Relaxed structures from a DFT study of F2 adsorbed on bare TiN(100)

They can include metastable forms and reference structures, such as a clean host or a free molecule. Learned potentials proposed many of the starting structures, and made any amorphous part.

A slab (F2N52Ti52), relaxed in r2SCAN+rVV10 with the first 52 atoms held:
106
Lattice="10.77 0 0 0 10.77 0 0 0 23" pbc="T T F"
N 0 0 5
Ti 2.071 0.414 5
N 4.142 0.828 5
Ti 6.213 1.243 5
N 8.285 1.657 5
Ti 10.356 2.071 5
N 1.657 2.485 5
Ti 3.728 2.9 5
N 5.799 3.314 5
Ti 7.87 3.728 5
N 9.941 4.142 5
Ti 1.243 4.557 5
N 3.314 4.971 5
Ti 5.385 5.385 5
N 7.456 5.799 5
Ti 9.527 6.213 5
N 0.828 6.628 5
Ti 2.9 7.042 5
N 4.971 7.456 5
Ti 7.042 7.87 5
N 9.113 8.285 5
Ti 0.414 8.699 5
N 2.485 9.113 5
Ti 4.557 9.527 5
N 6.628 9.941 5
Ti 8.699 10.356 5
Ti 0 0 7.112
N 2.071 0.414 7.112
Ti 4.142 0.828 7.112
N 6.213 1.243 7.112
Ti 8.285 1.657 7.112
N 10.356 2.071 7.112
Ti 1.657 2.485 7.112
N 3.728 2.9 7.112
Ti 5.799 3.314 7.112
N 7.87 3.728 7.112
Ti 9.941 4.142 7.112
N 1.243 4.557 7.112
Ti 3.314 4.971 7.112
N 5.385 5.385 7.112
Ti 7.456 5.799 7.112
N 9.527 6.213 7.112
Ti 0.828 6.628 7.112
N 2.9 7.042 7.112
Ti 4.971 7.456 7.112
N 7.042 7.87 7.112
Ti 9.113 8.285 7.112
N 0.414 8.699 7.112
Ti 2.485 9.113 7.112
N 4.557 9.527 7.112
Ti 6.628 9.941 7.112
N 8.699 10.356 7.112
Ti 2.046 0.409 9.219
N 4.139 0.826 9.24
Ti 6.221 1.243 9.223
N 8.288 1.65 9.242
Ti 10.361 2.038 9.214
N 1.656 2.483 9.237
Ti 3.73 2.898 9.225
N 5.801 3.314 9.236
Ti 7.872 3.733 9.223
N 9.941 4.142 9.242
Ti 1.241 4.552 9.223
N 3.312 4.97 9.236
Ti 5.383 5.387 9.225
N 7.457 5.801 9.237
Ti 9.522 6.247 9.214
N 0.825 6.635 9.242
Ti 2.892 7.042 9.223
N 4.974 7.458 9.24
Ti 7.067 7.876 9.219
Ti 0.384 8.721 9.221
N 2.478 9.112 9.242
Ti 4.556 9.527 9.222
N 6.635 9.942 9.242
Ti 8.729 10.334 9.22
N 0 -0.001 9.272
N 9.113 8.286 9.272
Ti 4.154 0.829 11.226
Ti 8.286 1.663 11.227
Ti 1.655 2.483 11.227
Ti 5.802 3.313 11.23
Ti 9.941 4.142 11.221
Ti 3.311 4.971 11.23
Ti 7.458 5.802 11.227
Ti 0.827 6.622 11.227
Ti 4.959 7.455 11.226
Ti 2.49 9.118 11.228
Ti 6.623 9.937 11.228
N 2.087 0.417 11.335
N 10.352 2.085 11.334
N 9.531 6.199 11.334
N 7.026 7.867 11.335
N 0.423 8.695 11.331
N 8.69 10.36 11.331
N 6.215 1.244 11.377
N 3.729 2.899 11.378
N 7.872 3.73 11.377
N 1.241 4.555 11.376
N 5.384 5.386 11.378
N 2.898 7.04 11.377
N 4.556 9.527 11.378
Ti 9.114 8.286 11.539
Ti -0.001 10.769 11.539
F 0.04 0.065 13.341
F 9.073 8.22 13.341

A slab (F2N52Ti52), relaxed in r2SCAN+rVV10 with the first 52 atoms held:
106
Lattice="10.77 0 0 0 10.77 0 0 0 23" pbc="T T F"
N 0 0 5
Ti 2.071 0.414 5
N 4.142 0.828 5
Ti 6.213 1.243 5
N 8.285 1.657 5
Ti 10.356 2.071 5
N 1.657 2.485 5
Ti 3.728 2.9 5
N 5.799 3.314 5
Ti 7.87 3.728 5
N 9.941 4.142 5
Ti 1.243 4.557 5
N 3.314 4.971 5
Ti 5.385 5.385 5
N 7.456 5.799 5
Ti 9.527 6.213 5
N 0.828 6.628 5
Ti 2.9 7.042 5
N 4.971 7.456 5
Ti 7.042 7.87 5
N 9.113 8.285 5
Ti 0.414 8.699 5
N 2.485 9.113 5
Ti 4.557 9.527 5
N 6.628 9.941 5
Ti 8.699 10.356 5
Ti 0 0 7.112
N 2.071 0.414 7.112
Ti 4.142 0.828 7.112
N 6.213 1.243 7.112
Ti 8.285 1.657 7.112
N 10.356 2.071 7.112
Ti 1.657 2.485 7.112
N 3.728 2.9 7.112
Ti 5.799 3.314 7.112
N 7.87 3.728 7.112
Ti 9.941 4.142 7.112
N 1.243 4.557 7.112
Ti 3.314 4.971 7.112
N 5.385 5.385 7.112
Ti 7.456 5.799 7.112
N 9.527 6.213 7.112
Ti 0.828 6.628 7.112
N 2.9 7.042 7.112
Ti 4.971 7.456 7.112
N 7.042 7.87 7.112
Ti 9.113 8.285 7.112
N 0.414 8.699 7.112
Ti 2.485 9.113 7.112
N 4.557 9.527 7.112
Ti 6.628 9.941 7.112
N 8.699 10.356 7.112
N 0.002 -0.001 9.237
Ti 2.077 0.389 9.219
N 4.143 0.821 9.242
Ti 6.214 1.235 9.223
N 8.285 1.655 9.236
Ti 10.358 2.074 9.225
N 1.659 2.482 9.24
Ti 3.728 2.9 9.222
N 5.797 3.317 9.24
Ti 7.869 3.725 9.225
N 9.941 4.144 9.236
Ti 1.242 4.564 9.223
N 3.313 4.978 9.242
Ti 5.379 5.41 9.219
N 7.454 5.8 9.237
Ti 9.523 6.215 9.223
N 0.835 6.631 9.242
Ti 2.922 7.072 9.221
Ti 7.009 7.865 9.214
N 9.113 8.284 9.243
Ti 0.447 8.704 9.214
Ti 4.534 9.497 9.221
N 6.621 9.938 9.242
Ti 8.704 10.354 9.223
N 4.97 7.456 9.273
N 2.486 9.113 9.272
Ti 4.138 0.833 11.228
Ti 8.284 1.654 11.23
Ti 1.656 2.497 11.226
Ti 5.8 3.302 11.226
Ti 9.942 4.145 11.23
Ti 3.318 4.965 11.228
Ti 7.453 5.801 11.227
Ti 0.823 6.629 11.227
Ti 9.113 8.284 11.221
Ti 6.633 9.94 11.227
Ti 0.003 10.768 11.227
N 2.068 0.43 11.335
N 5.388 5.369 11.335
N 2.896 7.033 11.331
N 7.056 7.874 11.334
N 0.4 8.695 11.334
N 4.56 9.536 11.331
N 6.215 1.241 11.377
N 10.356 2.072 11.378
N 3.728 2.899 11.378
N 7.87 3.727 11.378
N 1.241 4.558 11.377
N 9.525 6.215 11.377
N 8.701 10.354 11.377
Ti 4.969 7.457 11.539
Ti 2.487 9.112 11.539
F 5.035 7.415 13.341
F 2.42 9.152 13.341

A slab (F2N52Ti52), relaxed in rev-vdW-DF2 with the first 52 atoms held:
106
Lattice="10.7851 0 0 0 10.7851 0 0 0 23.0322" pbc="T T F"
N 0 0 5.007
Ti 2.074 0.415 5.007
N 4.148 0.829 5.007
Ti 6.222 1.245 5.007
N 8.297 1.659 5.007
Ti 10.37 2.074 5.007
N 1.659 2.489 5.007
Ti 3.733 2.904 5.007
N 5.807 3.319 5.007
Ti 7.881 3.733 5.007
N 9.955 4.148 5.007
Ti 1.245 4.563 5.007
N 3.319 4.978 5.007
Ti 5.393 5.393 5.007
N 7.466 5.807 5.007
Ti 9.54 6.222 5.007
N 0.829 6.637 5.007
Ti 2.904 7.052 5.007
N 4.978 7.466 5.007
Ti 7.052 7.881 5.007
N 9.126 8.297 5.007
Ti 0.415 8.711 5.007
N 2.489 9.126 5.007
Ti 4.563 9.54 5.007
N 6.637 9.955 5.007
Ti 8.711 10.37 5.007
Ti 0 0 7.122
N 2.074 0.415 7.122
Ti 4.148 0.829 7.122
N 6.222 1.245 7.122
Ti 8.297 1.659 7.122
N 10.37 2.074 7.122
Ti 1.659 2.489 7.122
N 3.733 2.904 7.122
Ti 5.807 3.319 7.122
N 7.881 3.733 7.122
Ti 9.955 4.148 7.122
N 1.245 4.563 7.122
Ti 3.319 4.978 7.122
N 5.393 5.393 7.122
Ti 7.466 5.807 7.122
N 9.54 6.222 7.122
Ti 0.829 6.637 7.122
N 2.904 7.052 7.122
Ti 4.978 7.466 7.122
N 7.052 7.881 7.122
Ti 9.126 8.297 7.122
N 0.415 8.711 7.122
Ti 2.489 9.126 7.122
N 4.563 9.54 7.122
Ti 6.637 9.955 7.122
N 8.711 10.37 7.122
Ti 2.048 0.409 9.227
Ti 6.228 1.245 9.23
Ti 10.376 2.041 9.224
Ti 3.736 2.902 9.233
N 5.809 3.319 9.249
Ti 7.882 3.737 9.231
Ti 1.244 4.559 9.231
N 3.316 4.978 9.249
Ti 5.39 5.394 9.233
Ti 9.535 6.255 9.224
Ti 2.897 7.051 9.231
Ti 7.078 7.887 9.227
Ti 0.384 8.733 9.232
Ti 4.563 9.54 9.23
Ti 8.742 10.348 9.232
N 4.144 0.828 9.252
N 8.3 1.653 9.255
N 1.659 2.487 9.25
N 9.955 4.148 9.254
N 7.467 5.809 9.25
N 0.826 6.644 9.255
N 4.981 7.469 9.252
N 9.126 8.297 9.287
N 2.481 9.125 9.255
N 6.644 9.956 9.255
N 0 10.784 9.287
Ti 4.158 0.83 11.239
Ti 8.296 1.665 11.241
Ti 1.659 2.488 11.241
Ti 5.809 3.318 11.244
Ti 9.955 4.148 11.234
Ti 3.317 4.978 11.244
Ti 7.467 5.808 11.241
Ti 0.83 6.631 11.241
Ti 4.968 7.466 11.239
Ti 2.494 9.129 11.241
Ti 6.631 9.952 11.241
N 2.09 0.418 11.349
N 10.366 2.088 11.348
N 9.545 6.208 11.348
N 7.035 7.878 11.349
N 0.424 8.707 11.347
N 8.702 10.374 11.347
N 6.224 1.246 11.39
N 3.734 2.903 11.392
N 7.883 3.735 11.39
N 1.242 4.561 11.39
N 5.391 5.393 11.392
N 2.902 7.05 11.391
N 4.563 9.54 11.391
Ti 0.001 0.002 11.553
Ti 9.124 8.295 11.553
F 0.046 0.073 13.366
F 9.08 8.223 13.366

A slab (F2N52Ti52), relaxed in vdW-DF2 with the first 52 atoms held:
106
Lattice="11.0371 0 0 0 11.0371 0 0 0 23.5704" pbc="T T F"
N 0 0 5.124
Ti 2.122 0.424 5.124
N 4.245 0.849 5.124
Ti 6.367 1.274 5.124
N 8.491 1.698 5.124
Ti 10.613 2.122 5.124
N 1.698 2.547 5.124
Ti 3.821 2.972 5.124
N 5.943 3.396 5.124
Ti 8.065 3.821 5.124
N 10.188 4.245 5.124
Ti 1.274 4.67 5.124
N 3.396 5.094 5.124
Ti 5.519 5.519 5.124
N 7.641 5.943 5.124
Ti 9.763 6.367 5.124
N 0.849 6.792 5.124
Ti 2.972 7.217 5.124
N 5.094 7.641 5.124
Ti 7.217 8.065 5.124
N 9.339 8.491 5.124
Ti 0.424 8.915 5.124
N 2.547 9.339 5.124
Ti 4.67 9.763 5.124
N 6.792 10.188 5.124
Ti 8.915 10.613 5.124
Ti 0 0 7.288
N 2.122 0.424 7.288
Ti 4.245 0.849 7.288
N 6.367 1.274 7.288
Ti 8.491 1.698 7.288
N 10.613 2.122 7.288
Ti 1.698 2.547 7.288
N 3.821 2.972 7.288
Ti 5.943 3.396 7.288
N 8.065 3.821 7.288
Ti 10.188 4.245 7.288
N 1.274 4.67 7.288
Ti 3.396 5.094 7.288
N 5.519 5.519 7.288
Ti 7.641 5.943 7.288
N 9.763 6.367 7.288
Ti 0.849 6.792 7.288
N 2.972 7.217 7.288
Ti 5.094 7.641 7.288
N 7.217 8.065 7.288
Ti 9.339 8.491 7.288
N 0.424 8.915 7.288
Ti 2.547 9.339 7.288
N 4.67 9.763 7.288
Ti 6.792 10.188 7.288
N 8.915 10.613 7.288
Ti 6.377 1.273 9.448
Ti 10.619 2.077 9.445
Ti 8.068 3.827 9.449
Ti 1.271 4.663 9.448
Ti 9.757 6.413 9.445
Ti 2.962 7.217 9.448
Ti 4.67 9.764 9.447
Ti 2.088 0.417 9.45
N 4.242 0.846 9.48
N 8.494 1.691 9.483
N 1.697 2.544 9.476
Ti 3.824 2.969 9.451
N 5.946 3.396 9.476
N 10.188 4.245 9.483
N 3.393 5.094 9.476
Ti 5.515 5.521 9.451
N 7.642 5.946 9.476
N 0.845 6.799 9.483
N 5.097 7.644 9.48
Ti 7.251 8.073 9.45
N 9.339 8.491 9.498
Ti 0.384 8.945 9.457
N 2.539 9.338 9.483
N 6.8 10.189 9.483
Ti 8.955 10.582 9.457
N 0 11.036 9.498
Ti 4.259 0.852 11.508
Ti 8.491 1.704 11.509
Ti 1.696 2.544 11.509
Ti 5.946 3.396 11.513
Ti 10.188 4.245 11.502
Ti 3.393 5.094 11.513
Ti 7.643 5.947 11.509
Ti 0.848 6.786 11.509
Ti 5.08 7.638 11.508
Ti 2.552 9.346 11.51
Ti 6.787 10.181 11.51
N 2.136 0.427 11.606
N 6.368 1.275 11.646
N 10.608 2.135 11.605
N 3.821 2.971 11.646
N 8.068 3.821 11.645
N 1.271 4.669 11.645
N 5.518 5.519 11.646
N 9.768 6.355 11.605
N 2.971 7.215 11.646
N 7.203 8.063 11.606
N 0.427 8.915 11.61
N 4.67 9.764 11.646
N 8.912 10.612 11.61
Ti 9.34 8.492 11.869
Ti 11.036 11.035 11.869
F 0.049 0.076 13.706
F 9.29 8.414 13.706

A slab (F2N52Ti52), relaxed in RPBE with the first 52 atoms held:
106
Lattice="10.896 0 0 0 10.896 0 0 0 23.2691" pbc="T T F"
N 0 0 5.058
Ti 2.095 0.419 5.058
N 4.191 0.838 5.058
Ti 6.286 1.258 5.058
N 8.382 1.676 5.058
Ti 10.477 2.095 5.058
N 1.676 2.514 5.058
Ti 3.772 2.934 5.058
N 5.867 3.353 5.058
Ti 7.962 3.772 5.058
N 10.057 4.191 5.058
Ti 1.258 4.61 5.058
N 3.353 5.029 5.058
Ti 5.448 5.448 5.058
N 7.543 5.867 5.058
Ti 9.639 6.286 5.058
N 0.838 6.706 5.058
Ti 2.934 7.124 5.058
N 5.029 7.543 5.058
Ti 7.124 7.962 5.058
N 9.22 8.382 5.058
Ti 0.419 8.801 5.058
N 2.514 9.22 5.058
Ti 4.61 9.639 5.058
N 6.706 10.057 5.058
Ti 8.801 10.477 5.058
Ti 0 0 7.195
N 2.095 0.419 7.195
Ti 4.191 0.838 7.195
N 6.286 1.258 7.195
Ti 8.382 1.676 7.195
N 10.477 2.095 7.195
Ti 1.676 2.514 7.195
N 3.772 2.934 7.195
Ti 5.867 3.353 7.195
N 7.962 3.772 7.195
Ti 10.057 4.191 7.195
N 1.258 4.61 7.195
Ti 3.353 5.029 7.195
N 5.448 5.448 7.195
Ti 7.543 5.867 7.195
N 9.639 6.286 7.195
Ti 0.838 6.706 7.195
N 2.934 7.124 7.195
Ti 5.029 7.543 7.195
N 7.124 7.962 7.195
Ti 9.22 8.382 7.195
N 0.419 8.801 7.195
Ti 2.514 9.22 7.195
N 4.61 9.639 7.195
Ti 6.706 10.057 7.195
N 8.801 10.477 7.195
Ti 2.066 0.412 9.327
N 4.187 0.836 9.345
Ti 6.294 1.258 9.329
N 8.386 1.669 9.349
Ti 10.483 2.057 9.323
N 1.675 2.512 9.343
Ti 3.774 2.932 9.331
N 5.869 3.353 9.342
Ti 7.964 3.777 9.329
N 10.058 4.191 9.347
Ti 1.256 4.605 9.329
N 3.35 5.029 9.342
Ti 5.445 5.45 9.332
N 7.545 5.87 9.343
Ti 9.633 6.324 9.323
N 0.834 6.713 9.348
Ti 2.925 7.124 9.329
N 5.032 7.546 9.345
Ti 7.154 7.969 9.327
Ti 0.384 8.826 9.334
N 2.506 9.219 9.349
Ti 4.61 9.639 9.329
N 6.714 10.059 9.349
Ti 8.835 10.451 9.334
N 9.22 8.383 9.381
N -0.001 10.894 9.382
Ti 4.203 0.84 11.345
Ti 8.38 1.684 11.349
Ti 1.676 2.515 11.348
Ti 10.058 4.191 11.339
Ti 7.543 5.867 11.348
Ti 0.84 6.697 11.349
Ti 5.017 7.542 11.345
Ti 2.522 9.223 11.349
Ti 6.698 10.054 11.349
Ti 5.869 3.352 11.35
Ti 3.351 5.03 11.35
N 2.114 0.423 11.47
N 6.287 1.26 11.514
N 10.473 2.112 11.469
N 3.773 2.933 11.515
N 7.964 3.774 11.513
N 1.256 4.608 11.513
N 5.446 5.448 11.515
N 9.643 6.269 11.47
N 2.932 7.122 11.515
N 7.106 7.958 11.47
N 0.429 8.796 11.474
N 4.61 9.639 11.515
N 8.791 10.481 11.474
Ti 0.002 0.003 11.688
Ti 9.218 8.378 11.688
F 0.055 0.086 13.515
F 9.165 8.296 13.515
